Relaxed structures: Fm-3m K2Pt(111) on P63/mmc Al5C3N(0001)

3 cells of K2Pt(111) on 7 of Al5C3N(0001), with [11-2] along [5-4-10]; the film is strained by −4.2% and −4.2% in the plane and +4.6% along its normal. The learned potential PET-MAD placed the film on the substrate, for up to three pairs of terminations. DFT then relaxed up to 6 Å on each side of the interface, with the rest of the substrate held and the rest of the film rigid, and the same atoms of each slab alone.

The interface (70 Al, 42 C, 36 K, 14 N and 18 Pt atoms), relaxed in r2SCAN+rVV10:
180
Lattice="-1.6611 8.6315 0 -6.6445 -5.7543 0 0 0 60.48" pbc="T T F"
Al -4.984 -2.878 6.785
Al -6.645 -0.001 6.785
Al -3.323 -0.001 6.785
Al -0.001 -0.001 6.785
Al -4.984 2.876 6.785
Al -1.662 2.876 6.785
Al -3.323 5.753 6.785
C -6.645 -3.837 7.028
C -4.984 -0.96 7.028
C -1.662 -0.96 7.028
C -6.645 1.917 7.028
C -3.323 1.917 7.028
C -4.984 4.794 7.028
C -1.662 4.794 7.028
Al -6.641 -3.839 8.97
Al -4.98 -0.961 8.97
Al -1.658 -0.961 8.97
Al -6.641 1.916 8.97
Al -3.319 1.916 8.97
Al -4.98 4.793 8.97
Al -1.658 4.793 8.97
C -4.983 -2.879 9.977
C -6.644 -0.002 9.977
C -3.321 -0.002 9.977
C -4.983 2.875 9.977
C -1.66 2.875 9.977
C -3.321 5.753 9.977
C -1.66 8.63 9.977
Al -6.644 -1.919 10.962
Al -3.322 -1.919 10.962
Al -4.983 0.958 10.962
Al -1.661 0.958 10.962
Al -6.644 3.835 10.962
Al -3.322 3.835 10.962
Al -1.661 6.712 10.962
C -6.644 -1.918 12.875
C -3.322 -1.918 12.875
C -4.983 0.959 12.875
C -1.661 0.959 12.875
C -6.644 3.836 12.875
C -3.322 3.836 12.875
C -1.661 6.713 12.875
Al -4.983 -2.877 13.167
Al -6.644 0 13.167
Al -3.322 0 13.167
Al 0 0 13.167
Al -4.983 2.877 13.167
Al -1.661 2.877 13.167
Al -3.322 5.754 13.167
N -4.983 -2.877 15.158
Al -6.644 -1.918 15.158
Al -3.322 -1.918 15.158
N -6.644 0 15.158
N -3.322 0 15.158
N 0 0 15.158
Al -4.983 0.959 15.158
Al -1.661 0.959 15.158
N -4.983 2.877 15.158
N -1.661 2.877 15.158
Al -6.644 3.836 15.158
Al -3.322 3.836 15.158
N -3.322 5.754 15.158
Al -1.661 6.713 15.158
Al -4.983 -2.877 17.148
Al -6.644 0 17.148
Al -3.322 0 17.148
Al 0 0 17.148
Al -4.983 2.877 17.148
Al -1.661 2.877 17.148
Al -3.322 5.754 17.148
C -6.644 -1.918 17.44
C -3.322 -1.918 17.44
C -4.983 0.959 17.44
C -1.661 0.959 17.44
C -6.644 3.836 17.44
C -3.322 3.836 17.44
C -1.661 6.713 17.44
Al -6.644 -1.918 19.356
Al -3.322 -1.918 19.356
Al -4.983 0.959 19.356
Al -1.661 0.959 19.356
Al -6.644 3.836 19.356
Al -3.322 3.836 19.356
Al -1.661 6.713 19.356
C -4.983 -2.877 20.347
C -6.644 0 20.347
C -3.322 0 20.347
C 0 0 20.347
C -4.983 2.877 20.347
C -1.661 2.877 20.347
C -3.322 5.754 20.347
Al -6.638 -3.836 21.35
Al -4.988 -0.966 21.348
Al -1.658 -0.958 21.343
Al -6.643 1.919 21.344
Al -3.323 1.921 21.34
Al -4.987 4.803 21.349
Al -1.664 4.796 21.342
C -6.638 -3.838 23.265
C -4.991 -0.965 23.263
C -1.659 -0.954 23.255
C -6.638 1.921 23.258
C -3.322 1.922 23.252
C -4.987 4.807 23.264
C -1.665 4.796 23.253
Al -4.985 -2.882 23.605
Al -6.65 0.001 23.57
Al -3.329 -0.007 23.554
Al -8.3 2.88 23.578
Al -4.987 2.897 23.569
Al -1.646 2.879 23.565
Al -3.326 5.757 23.577
Al -1.671 -0.946 25.444
Al -3.319 1.915 25.384
Al -6.661 -3.851 25.528
Al -4.991 -0.936 25.477
Al -6.628 1.918 25.458
Al -4.965 4.8 25.537
Al -1.665 4.791 25.459
N -4.988 -2.871 25.64
N -6.658 0.004 25.586
N -3.325 0.01 25.578
N -8.301 2.859 25.6
N -4.968 2.876 25.597
N -1.672 2.876 25.588
N -3.31 5.771 25.593
K -1.787 6.975 28.524
K -3.48 2.194 28.589
K -5.127 -2.601 28.655
Pt -0.695 1.223 29.644
Pt -4.018 5.064 29.638
Pt -5.683 0.28 29.702
K -2.897 -0.685 30.907
K -6.24 3.147 30.913
K -1.26 4.11 30.913
K -5.68 0.275 33.012
K -0.698 1.235 33.002
K -4.024 5.07 33
Pt -2.914 -0.683 34.2
Pt -6.237 3.153 34.2
Pt -1.253 4.112 34.2
K -5.128 -2.602 35.383
K -3.467 2.193 35.383
K -1.806 6.989 35.383
K -2.914 -0.683 37.543
K -6.236 3.153 37.543
K -1.253 4.112 37.543
Pt -5.129 -2.602 38.727
Pt -3.468 2.194 38.727
Pt -1.807 6.989 38.727
K -5.682 0.275 39.909
K -0.698 1.234 39.909
K -4.021 5.07 39.909
K -5.129 -2.601 42.07
K -3.468 2.194 42.07
K -1.807 6.989 42.07
Pt -5.683 0.276 43.253
Pt -0.699 1.235 43.253
Pt -4.022 5.071 43.253
K -2.913 -0.684 44.435
K -6.235 3.152 44.435
K -1.252 4.111 44.435
K -5.683 0.276 46.596
K -0.699 1.235 46.596
K -4.021 5.071 46.596
Pt -2.914 -0.683 47.779
Pt -6.237 3.153 47.779
Pt -1.253 4.112 47.779
K -5.126 -2.599 48.973
K -3.465 2.196 48.973
K -1.804 6.991 48.973
K -2.906 -0.67 51.095
K -6.228 3.166 51.095
K -1.245 4.125 51.095
Pt -5.122 -2.588 52.292
Pt -3.461 2.207 52.292
Pt -1.8 7.002 52.292
K -5.671 0.289 53.594
K -0.688 1.248 53.594
K -4.01 5.084 53.594

The strained slab of Fm-3m K2Pt(111) alone (36 K and 18 Pt atoms), relaxed in r2SCAN+rVV10:
54
Lattice="-1.6611 8.6315 0 -6.6445 -5.7543 0 0 0 38.4" pbc="T T F"
K -5.129 -2.596 6.676
K -3.468 2.2 6.676
K -1.807 6.995 6.676
Pt -5.685 0.281 7.88
Pt -0.702 1.24 7.88
Pt -4.024 5.076 7.88
K -2.917 -0.678 9.109
K -6.239 3.158 9.109
K -1.256 4.117 9.109
K -5.686 0.28 11.212
K -0.703 1.239 11.212
K -4.025 5.076 11.212
Pt -2.92 -0.679 12.413
Pt -6.243 3.157 12.413
Pt -1.259 4.116 12.413
K -5.134 -2.598 13.595
K -3.473 2.197 13.595
K -1.812 6.993 13.595
K -2.92 -0.679 15.756
K -6.242 3.158 15.756
K -1.259 4.117 15.756
Pt -5.135 -2.597 16.939
Pt -3.474 2.198 16.939
Pt -1.813 6.993 16.939
K -5.688 0.279 18.121
K -0.704 1.238 18.121
K -4.027 5.075 18.121
K -5.135 -2.597 20.282
K -3.474 2.199 20.282
K -1.813 6.994 20.282
Pt -5.689 0.28 21.465
Pt -0.705 1.239 21.465
Pt -4.028 5.075 21.465
K -2.919 -0.68 22.648
K -6.241 3.156 22.648
K -1.258 4.116 22.648
K -5.689 0.28 24.808
K -0.705 1.239 24.808
K -4.027 5.076 24.808
Pt -2.92 -0.679 25.992
Pt -6.243 3.157 25.992
Pt -1.259 4.116 25.992
K -5.132 -2.595 27.186
K -3.471 2.2 27.186
K -1.81 6.995 27.186
K -2.912 -0.666 29.307
K -6.234 3.17 29.307
K -1.251 4.129 29.307
Pt -5.128 -2.584 30.505
Pt -3.467 2.211 30.505
Pt -1.806 7.007 30.505
K -5.677 0.293 31.806
K -0.694 1.252 31.806
K -4.016 5.089 31.806

The interface (70 Al, 42 C, 36 K, 14 N and 18 Pt atoms), relaxed in r2SCAN+rVV10:
180
Lattice="-1.6611 8.6315 0 -6.6445 -5.7543 0 0 0 60.48" pbc="T T F"
N -4.981 -2.881 6.787
N -6.642 -0.003 6.787
N -3.32 -0.003 6.787
N -8.303 2.874 6.787
N -4.981 2.874 6.787
N -1.659 2.874 6.787
N -3.32 5.751 6.787
Al -6.643 -1.921 6.926
Al -3.321 -1.921 6.926
Al -4.982 0.956 6.926
Al -1.66 0.956 6.926
Al -6.643 3.833 6.926
Al -3.321 3.833 6.926
Al -1.66 6.71 6.926
Al -4.982 -2.881 8.817
Al -6.643 -0.004 8.817
Al -3.321 -0.004 8.817
Al -4.982 2.873 8.817
Al -1.66 2.873 8.817
Al -3.321 5.75 8.817
Al -1.66 8.628 8.817
C -6.642 -1.922 9.137
C -3.32 -1.922 9.137
C -4.981 0.955 9.137
C -1.659 0.955 9.137
C -6.642 3.833 9.137
C -3.32 3.833 9.137
C -1.659 6.71 9.137
Al -6.644 -1.918 11.049
Al -3.322 -1.918 11.049
Al -4.983 0.959 11.049
Al -1.661 0.959 11.049
Al -6.644 3.836 11.049
Al -3.322 3.836 11.049
Al -1.661 6.714 11.049
C -4.983 -2.877 12.039
C -6.644 0 12.039
C -3.322 0 12.039
C 0 0 12.039
C -4.983 2.877 12.039
C -1.661 2.877 12.039
C -3.322 5.754 12.039
Al -6.644 -3.836 13.031
Al -4.983 -0.959 13.031
Al -1.661 -0.959 13.031
Al -6.644 1.918 13.031
Al -3.322 1.918 13.031
Al -4.983 4.795 13.031
Al -1.661 4.795 13.031
C -6.644 -3.836 14.946
C -4.983 -0.959 14.946
C -1.661 -0.959 14.946
C -6.644 1.918 14.946
C -3.322 1.918 14.946
C -4.983 4.795 14.946
C -1.661 4.795 14.946
Al -4.983 -2.877 15.238
Al -6.644 0 15.238
Al -3.322 0 15.238
Al 0 0 15.238
Al -4.983 2.877 15.238
Al -1.661 2.877 15.238
Al -3.322 5.754 15.238
Al -6.644 -3.836 17.229
N -4.983 -2.877 17.229
Al -4.983 -0.959 17.229
Al -1.661 -0.959 17.229
N -6.644 0 17.229
N -3.322 0 17.229
N 0 0 17.229
Al -6.644 1.918 17.229
Al -3.322 1.918 17.229
N -4.983 2.877 17.229
N -1.661 2.877 17.229
Al -4.983 4.795 17.229
Al -1.661 4.795 17.229
N -3.322 5.754 17.229
Al -4.983 -2.877 19.219
Al -6.644 0 19.219
Al -3.322 0 19.219
Al 0 0 19.219
Al -4.983 2.877 19.219
Al -1.661 2.877 19.219
Al -3.322 5.754 19.219
C -6.644 -3.836 19.511
C -4.983 -0.959 19.511
C -1.661 -0.959 19.511
C -6.644 1.918 19.511
C -3.322 1.918 19.511
C -4.983 4.795 19.511
C -1.661 4.795 19.511
Al -6.644 -3.834 21.427
Al -4.982 -0.955 21.427
Al -1.658 -0.955 21.426
Al -6.649 1.915 21.426
Al -3.299 1.914 21.429
Al -5.005 4.777 21.431
Al -1.673 4.827 21.43
C -4.994 -2.881 22.424
C -6.649 0.018 22.425
C -3.313 -0.002 22.423
C -0.002 0 22.418
C -4.989 2.878 22.421
C -1.662 2.879 22.417
C -3.321 5.76 22.424
Al -6.673 -1.904 23.381
Al -3.31 -1.933 23.385
Al -4.971 0.979 23.395
Al -3.324 3.838 23.414
Al -1.609 0.943 23.458
Al -6.694 3.793 23.456
Al -1.672 6.778 23.475
C -6.661 -1.9 25.311
C -3.329 -1.936 25.319
C -4.965 0.972 25.331
Al -5.011 -2.866 25.443
C -1.665 0.956 25.394
C -6.665 3.841 25.393
C -3.324 3.837 25.354
C -1.656 6.73 25.422
Al -6.624 0.016 25.497
Al -3.32 -0.024 25.486
Al -4.997 2.892 25.558
Al -1.659 2.877 25.555
Al -3.321 5.757 25.564
Al -0.013 0.02 26.006
K -3.138 1.305 28.331
K -4.323 -3.526 28.367
K -1.239 5.711 28.396
Pt -0.124 0.185 28.563
Pt -5.105 -0.758 29.75
Pt -3.452 4.035 29.8
K -2.243 -1.595 30.672
K -5.815 2.146 30.685
K -0.629 2.929 30.669
K -5.119 -0.749 32.901
K -3.459 4.048 32.92
K -0.137 0.21 33.073
Pt -2.352 -1.707 34.088
Pt -5.674 2.129 34.088
Pt -0.691 3.088 34.088
K -4.566 -3.626 35.271
K -2.905 1.17 35.271
K -1.244 5.965 35.271
K -2.352 -1.706 37.432
K -5.674 2.13 37.432
K -0.691 3.089 37.432
Pt -4.567 -3.625 38.615
Pt -2.906 1.17 38.615
Pt -1.245 5.966 38.615
K -5.12 -0.748 39.797
K -0.136 0.211 39.797
K -3.458 4.047 39.797
K -4.567 -3.624 41.958
K -2.905 1.171 41.958
K -1.244 5.966 41.958
Pt -5.121 -0.748 43.141
Pt -0.137 0.211 43.141
Pt -3.459 4.048 43.141
K -2.351 -1.707 44.324
K -5.673 2.129 44.324
K -0.69 3.088 44.324
K -5.12 -0.747 46.484
K -0.137 0.212 46.484
K -3.459 4.048 46.484
Pt -2.352 -1.707 47.667
Pt -5.674 2.129 47.667
Pt -0.691 3.088 47.667
K -4.564 -3.623 48.862
K -2.903 1.172 48.862
K -1.242 5.968 48.862
K -2.344 -1.694 50.983
K -5.666 2.142 50.983
K -0.682 3.101 50.983
Pt -4.56 -3.612 52.18
Pt -2.899 1.184 52.18
Pt -1.238 5.979 52.18
K -5.109 -0.734 53.482
K -0.126 0.225 53.482
K -3.448 4.061 53.482
